Relaxed structures from a DFT study of interstitial H near the interface of amorphous Al2O3 on amorphous InGa3Zn2O8

They can include metastable forms and reference structures, such as a clean host or a free molecule. Learned potentials proposed many of the starting structures, and made any amorphous part.

A periodic cell (Al104Ga60HIn20O316Zn40, charge -1), relaxed in HSE06:
541
Lattice="11 11 0 -11 11 0 0 0 25.3497" pbc="T T T"
Ga -2.625 3.922 0.228
O -3.13 9.358 0.232
O 7.864 9.357 0.226
Ga -2.625 14.95 0.216
O 0.288 9.903 0.289
O 0.276 20.903 0.271
In 2.54 3.89 0.381
In 2.534 14.898 0.404
O -5.364 7.193 0.747
O 5.613 7.184 0.702
Zn -3.454 11.303 0.697
Zn 7.519 11.297 0.691
Zn -7.406 11.681 0.662
Zn 3.605 11.686 0.681
Ga -1.412 9.082 0.927
Ga -5.454 16.232 0.942
Ga 5.545 16.239 0.944
Ga -1.417 20.086 0.923
Ga 3.45 7.326 0.978
Ga 3.433 18.335 0.98
O -2.048 5.479 1.15
O 3.689 5.456 1.111
O -2.052 16.5 1.147
O 3.688 16.47 1.119
In -0.02 6.188 1.239
O 1.522 7.713 1.182
O -5.205 14.182 1.188
O 5.793 14.182 1.201
In -0.022 17.197 1.233
O 1.51 18.722 1.172
O -2.005 2.848 1.603
O -2.023 13.868 1.593
O 0.346 0.991 1.73
Zn -0.056 2.881 1.652
O -7.722 10.128 1.741
O 0.342 12.005 1.743
O -8.027 13.305 1.662
O 2.976 13.311 1.677
Zn -0.075 13.889 1.659
O 3.288 10.127 1.752
Zn -9.565 9.703 1.884
Zn 1.448 9.686 1.895
O -2.016 10.54 2.144
O 8.977 10.542 2.142
O -4.713 11.353 2.188
O 6.275 11.35 2.194
O 0.735 4.485 2.347
O -1.125 7.794 2.326
O 0.734 15.491 2.344
O -1.123 18.804 2.326
Ga -4.951 13.097 2.608
Ga 6.046 13.096 2.619
O -7.076 7.823 2.744
O 3.934 7.813 2.746
O -5.013 5.506 2.785
Zn -2.696 6.403 2.775
O -5.013 16.511 2.779
Zn -2.691 17.42 2.773
O -3.746 7.994 3.121
O 7.245 8.002 3.099
Ga -0.71 11.386 3.136
Ga 10.286 11.393 3.127
Zn -2.304 3.657 3.285
Ga -5.39 7.289 3.291
Ga 5.613 7.287 3.316
Zn -2.323 14.677 3.276
Ga -8.173 13.027 3.447
Ga -7.155 9.885 3.451
Ga 3.853 9.889 3.462
In -3.713 10.004 3.468
In 7.288 10.008 3.471
Ga 2.823 13.026 3.458
O 0.376 9.841 3.591
O 0.373 20.85 3.589
O -6.345 13.545 3.849
O 0.949 6.736 3.889
O -3.718 13.446 3.933
O 7.282 13.437 3.941
O 4.652 13.541 3.861
Zn -6.228 15.58 3.905
Zn 4.772 15.578 3.908
O 0.951 17.742 3.891
Ga -0.292 8.084 3.958
Ga -0.287 19.092 3.962
Ga 1.259 4.826 4.077
O -8.133 11.368 4.131
O 2.867 11.366 4.143
Ga 1.256 15.832 4.078
O -1 1.833 4.288
O -2.314 5.226 4.311
Zn 2.803 7.142 4.287
O -0.999 12.835 4.286
O -2.317 16.24 4.308
Zn 2.809 18.142 4.294
O -5.584 9.758 4.378
O 5.422 9.755 4.389
O 1.764 2.963 4.568
O 1.755 13.964 4.572
O 3.101 5.217 4.662
O 3.098 16.213 4.662
O -2.381 10.671 4.949
O -8.049 8.928 5.006
O 2.958 8.922 5.007
O 8.613 10.669 4.958
O -5.884 7.216 5.125
O 5.136 7.214 5.142
Zn 1.6 10.341 5.12
Zn -9.401 10.353 5.117
Ga -2.702 12.513 5.209
Ga 8.297 12.51 5.219
O -0.986 8.014 5.622
Ga -5.531 13.453 5.56
Ga 5.468 13.452 5.569
O -5.104 15.258 5.62
O 5.894 15.256 5.622
O -0.977 19.026 5.63
O 0.516 4.699 5.815
O 0.514 15.704 5.817
Zn -0.317 2.917 5.877
Zn -0.312 13.916 5.867
Ga -6.391 8.848 5.953
Ga 4.612 8.843 5.962
O -4.37 12.15 6.101
O 6.631 12.156 6.123
In -3.208 4.971 6.212
In -3.206 15.976 6.211
Zn 4.79 5.863 6.415
Zn 4.789 16.87 6.408
O -2.256 2.844 6.506
In 2.428 3.864 6.516
O -2.258 13.85 6.498
In 2.429 14.863 6.515
Zn -0.264 6.338 6.587
Zn -0.26 17.343 6.591
In -1.899 9.564 6.7
In 9.104 9.57 6.711
O 0.577 10.29 6.697
O -6.965 13.446 6.732
O 4.034 13.443 6.739
O 0.581 21.303 6.699
O -6.473 10.439 6.972
O 4.528 10.435 6.98
O -3.923 9.173 7.217
O 7.081 9.175 7.227
Ga -4.706 10.816 7.374
Ga 6.293 10.815 7.388
O 0.95 13.481 7.444
O 0.948 2.485 7.455
O -1.817 5.702 7.465
O 1.33 7.061 7.46
O -1.823 16.721 7.463
O 1.326 18.071 7.47
O -4.709 6.012 7.645
O 3.61 5.089 7.731
O 3.614 16.088 7.729
O -4.704 17.013 7.651
O -6.788 8.044 7.764
O 4.212 8.04 7.767
Ga 0.852 8.747 7.78
Zn -9.526 11.608 7.788
Zn 1.464 11.6 7.784
Ga 0.858 19.761 7.782
O -2.142 11.25 8.085
O 8.85 11.256 8.1
O -0.898 8.796 8.432
Ga -6.57 12.927 8.444
Ga 4.424 12.918 8.451
In -2.964 13.215 8.487
In 8.028 13.212 8.499
O -0.886 19.849 8.463
Ga -7.145 9.783 8.648
Zn 2.857 6.692 8.706
Ga 3.846 9.776 8.651
O -4.886 12.174 8.681
O 6.107 12.164 8.704
Zn 2.861 17.696 8.711
In -4.841 7.821 8.769
In 6.164 7.826 8.774
O -8.963 9.524 8.919
O 2.029 9.509 8.92
O -7.855 11.734 8.875
O 3.135 11.725 8.874
Ga -5.556 15.834 8.947
Ga 5.423 15.829 8.935
O -3.898 3.989 9.039
O -3.881 14.995 9.053
Ga 0.361 2.756 9.227
Zn -2.237 5.128 9.241
Ga 0.37 13.753 9.217
Zn -2.226 16.146 9.243
O -1.363 3.218 9.543
O -1.35 14.232 9.521
O -5.523 9.709 9.604
O 5.463 9.702 9.614
O -6.527 14.307 9.645
O 0.258 0.883 9.698
O 0.257 11.879 9.68
O 4.466 14.294 9.654
Ga -1.418 10.973 9.801
Ga 9.589 10.961 9.807
O 1.588 3.973 9.855
O -3.234 7.281 9.941
Ga -1.522 7.9 9.897
O 1.599 14.959 9.854
Ga -1.495 18.927 9.92
O -6.169 6.291 9.957
O 4.856 6.299 9.963
O -3.218 18.338 9.953
O -0.925 17.255 10.342
O -0.944 6.236 10.368
Zn -9.057 11.059 10.376
Zn 1.933 11.052 10.372
O -2.793 12.048 10.543
O 2.104 6.909 10.642
Zn 6.268 11.244 10.574
Zn -4.714 11.256 10.557
O 8.204 12.022 10.575
O 2.088 17.919 10.636
Ga 3.068 3.361 10.828
Ga 3.061 14.335 10.842
O -1.228 9.477 10.944
O -1.201 20.492 10.988
In 0.715 5.415 11.223
In 0.717 16.415 11.216
O -8.015 9.799 11.352
O 2.968 9.796 11.356
O 2.427 12.733 11.525
O -8.573 12.764 11.504
In -1.846 2.602 11.694
Zn -3.179 6.291 11.73
In -1.848 13.664 11.652
Zn -3.188 17.374 11.735
Ga 4.423 6.381 11.764
Ga 4.425 17.338 11.769
Ga 2.181 8.277 11.912
Ga 2.192 19.281 11.908
O 3.549 4.677 12.038
O -5.698 12.064 12.023
O -0.028 3.567 12.073
O -2.834 4.429 12.135
O 5.298 11.987 12.09
O -0.033 14.603 12.065
O -2.818 15.528 12.103
O 3.547 15.645 12.052
O -4.936 6.87 12.408
O 6.053 6.973 12.393
Zn -7.294 11.135 12.556
Zn 3.661 11.113 12.589
O -0.703 1.076 12.819
Ga 1.076 1.552 12.801
Ga -1.166 9.081 12.794
O -0.716 12.124 12.767
Ga 1.073 12.511 12.824
O -2.524 7.831 12.903
Ga -1.145 20.124 12.851
O 3.48 7.465 12.992
O 0.609 8.325 12.979
O 3.48 18.445 12.975
O -2.517 18.889 12.953
O 0.623 19.341 13.006
O 0.636 5.673 13.324
O 0.657 16.669 13.319
Ga 6.179 12.819 13.434
Ga -4.84 12.941 13.354
O -9.02 11.077 13.511
O -2.999 13.189 13.488
Ga -4.269 8.202 13.553
Ga 6.731 8.268 13.56
O 1.949 11.035 13.558
O 8.024 13.087 13.629
O -4.55 9.99 13.71
O 5.973 14.628 13.67
O -5.025 14.74 13.669
Al -3.2 4.063 13.827
Al 0.132 4.08 13.842
Zn 4.087 4.168 13.784
O 6.56 10.059 13.819
Al -3.173 15.14 13.79
Al 0.142 15.075 13.845
Zn 4.098 15.092 13.788
O 1.358 2.816 14.045
O 1.369 13.801 14.034
Al 0.686 7.1 14.312
O -1.338 10.079 14.305
Al 0.704 18.082 14.302
O 9.709 10.041 14.44
Ga -1.601 11.99 14.5
O -1.48 4.027 14.589
Ga 9.442 11.957 14.587
O -1.481 15.03 14.581
O -3.535 5.567 14.783
Al -7.256 7.486 14.808
Al 3.744 7.506 14.832
O -3.492 16.641 14.778
O 4.208 5.718 15.043
O -5.605 12.374 14.999
O 4.176 16.673 15.02
O -5.3 7.575 15.067
O 5.773 7.621 15.093
O -7.635 9.296 15.079
O 3.365 9.294 15.122
Al -8.98 10.486 15.142
Al 1.972 10.449 15.212
Al -4.611 10.862 15.211
O 5.517 12.351 15.15
O 2.094 6.816 15.283
O -0.707 7.35 15.308
O 2.096 17.824 15.293
O -0.676 18.305 15.343
Al 6.485 10.844 15.365
O 3.3 3.454 15.519
O 3.3 14.411 15.534
Al -5.145 5.758 15.625
Al -5.104 16.79 15.624
Al -2.229 6.484 15.67
O -3.088 11.606 15.676
Al 1.493 2.528 15.821
O -0.461 12.914 15.832
Al 1.492 13.508 15.821
Al -2.239 17.513 15.757
O -0.438 1.923 15.877
O 0.83 4.307 15.895
Al 2.532 5.148 15.876
O -2.853 8.15 15.882
Al -1.194 9.14 15.858
O 8.084 11.379 15.934
O 0.835 15.3 15.862
Al 2.533 16.129 15.86
Al -1.046 20.017 15.947
O -8.687 11.967 16.047
O 0.691 20.674 16.034
O 0.645 9.634 16.088
O 2.299 11.948 16.072
Al -6.187 13.704 16.13
O -2.73 19.241 16.105
Al 4.798 13.68 16.202
Al -1.14 3.591 16.384
Al -1.151 14.559 16.372
O -5.252 9.814 16.46
O 5.742 9.805 16.546
O -5.121 15.112 16.462
O 5.842 15.101 16.489
Al -4.43 8.195 16.686
Al -6.91 9.361 16.708
Al 6.585 8.213 16.755
Al 4.075 9.354 16.762
O -1.959 5.205 16.912
H -1.843 10.143 16.945
O -1.96 16.182 16.926
O -2.834 2.888 16.961
O 4.147 7.64 17.037
O -6.891 7.658 17.023
O -2.803 13.85 16.995
O -4.297 6.345 17.172
O -4.254 17.377 17.169
Al -3.624 4.44 17.349
Al -2.874 12.12 17.381
Al -3.607 15.379 17.366
Al 8.051 12.232 17.49
O 2.666 5.291 17.62
O -8.044 10.208 17.632
O -6.578 12.936 17.628
O 2.644 16.312 17.604
O 2.917 10.182 17.669
O 4.368 12.927 17.695
O 1.638 2.581 17.775
Al 1.144 9.586 17.849
O 1.626 13.59 17.774
Al 1.202 20.64 17.759
Al -8.216 12.039 17.9
Al 2.728 12.008 17.943
Al 2.937 17.983 18.143
O -0.725 20.138 18.105
O -0.587 3.486 18.201
Al 2.983 6.956 18.166
O 1.54 7.906 18.249
O -0.568 14.506 18.195
O 1.485 18.979 18.231
O -4.332 11.592 18.28
O 6.625 11.627 18.337
Al 1.276 15.347 18.348
Al 1.286 4.346 18.363
O -4.076 8.528 18.4
Al 0.024 1.823 18.533
O 6.911 8.536 18.481
O -0.515 9.107 18.538
O 9.46 11.84 18.489
O -10.007 11.226 18.581
O 1.004 11.261 18.616
O -1.547 11.895 18.564
Al 0.016 12.838 18.575
O 0.223 16.755 18.605
O 0.222 5.724 18.657
Al -3.654 6.844 18.899
Al -1.436 16.075 18.941
Al -3.655 17.835 18.922
Al -1.444 5.071 18.979
Al -0.156 18.459 18.952
O -3.398 4.776 19.08
O -1.913 6.857 19.094
Al -0.117 7.436 19.05
O -3.396 15.797 19.077
O -1.909 17.881 19.063
Al 5.213 12.545 19.235
Al -5.721 12.553 19.166
Al -4.5 10.06 19.313
Al 9.56 10.27 19.341
Al 6.469 10.075 19.401
Al -1.445 10.305 19.407
O -7.475 11.95 19.637
O -6.143 9.359 19.662
O 4.809 9.369 19.668
O 3.492 11.915 19.704
O 3.6 6.779 19.794
O 3.557 17.812 19.767
O 2.002 4.247 20.086
O -4.932 6.457 20.079
O 6.084 6.45 20.113
O -4.921 13.918 20.108
O 6.032 13.931 20.138
O 1.991 15.267 20.073
O 0.587 1.909 20.246
O -2.965 10.021 20.219
O 8.07 10.077 20.218
O 0.583 12.943 20.28
Al -9.905 11.159 20.468
Al 1.047 11.185 20.513
Al -4.741 15.704 20.519
Al 6.247 15.719 20.511
Al -5.984 7.839 20.642
Al 5.018 7.839 20.639
O 2.128 9.735 20.611
O -8.772 9.765 20.594
O -5.166 11.478 20.591
O 5.855 11.482 20.635
O -1.125 4.691 20.708
Al 3.81 10.428 20.691
Al -7.088 10.501 20.652
O -1.126 15.723 20.673
O 0.28 18.528 20.672
Al 3.061 5.492 20.841
O 0.285 7.449 20.773
Al 3.038 16.519 20.819
O -0.453 21.34 20.767
O -0.544 10.485 20.886
Al 1.425 3.028 21.248
Al 1.422 14.066 21.261
O 4.488 4.587 21.393
O 4.467 15.636 21.406
Al -4.319 12.826 21.454
Al 6.664 12.848 21.475
Al 0.131 16.854 21.518
Al 1.831 19.165 21.525
Al 0.168 5.787 21.582
Al 1.808 8.143 21.57
O 6.345 8.613 21.615
O -4.668 8.549 21.681
O -7.313 8.179 21.884
O 3.682 8.242 21.877
Al -3.298 9.541 21.888
Al 7.71 9.59 21.886
O 1.884 17.267 21.915
O -3.73 4.891 22.036
O 1.94 6.237 21.968
O -2.649 13.348 21.981
O 8.337 13.355 21.976
O -3.713 15.875 22.033
Al -2.025 15.218 22.143
Al -2.055 4.211 22.155
O -8.201 13.429 22.246
O -9.892 11.412 22.266
O 1.127 11.423 22.311
O 2.791 13.48 22.275
O 0.548 3.984 22.405
O 0.502 15.004 22.397
O -6.97 10.928 22.469
O 4.01 10.941 22.481
Al -0.282 10.206 22.635
Al -6.756 14.367 22.646
Al -0.274 21.189 22.581
O -1.808 9.044 22.735
Al 4.239 14.415 22.666
O -1.802 20.071 22.712
O -1.103 5.998 22.822
O -3.791 11.081 22.844
O -5.27 13.436 22.832
O -1.121 17.057 22.76
O 7.215 11.098 22.868
O 5.72 13.467 22.851
Al -8.412 11.805 23.03
O 0.915 19.843 23.032
O 0.908 8.845 23.064
Al 2.596 11.85 23.06
O 5.097 6.422 23.404
Al -4.34 16.778 23.429
Al -4.342 5.777 23.45
O -5.913 6.398 23.492
Al -6.692 7.925 23.482
Al 4.298 7.936 23.474
Al -5.515 10.803 23.514
Al 5.478 10.816 23.505
Al -2.477 12.341 23.453
Al 8.532 12.371 23.465
Al -1.666 18.49 23.539
Al -1.655 7.464 23.555
O -1.671 3.738 23.942
O -0.969 11.483 23.904
O 10.04 11.489 23.865
O -1.668 14.802 23.945
O -3.327 7.105 24.049
O -3.335 18.121 24.026
Al 0.089 3.976 24.067
O 5.464 9.16 24.145
Al 0.096 14.985 24.068
O -5.538 9.155 24.169
O -6.872 14.478 24.403
O 4.124 14.494 24.427
O -8.031 8.035 24.634
O 2.972 8.028 24.637
O -8.84 11.548 24.683
O 2.169 11.576 24.713
O -4.292 4.584 24.833
Al 1.138 8.398 24.793
Al -5.219 13.583 24.757
Al 5.775 13.595 24.77
O -4.299 15.598 24.823
Al 1.134 19.402 24.773
O -5.821 11.86 24.893
O 5.182 11.865 24.896
O -3.41 12.901 24.858
O 7.588 12.909 24.874
O 0.973 5.15 25.018
O -0.647 7.708 25
Al 6.653 8.193 25.048
O 0.98 16.163 25.015
O -0.654 18.715 24.983
O 0.58 2.6 25.064
Al -4.34 8.188 25.063
O 0.57 13.611 25.073
Al 0.449 0.757 25.209
Al 0.455 11.765 25.231
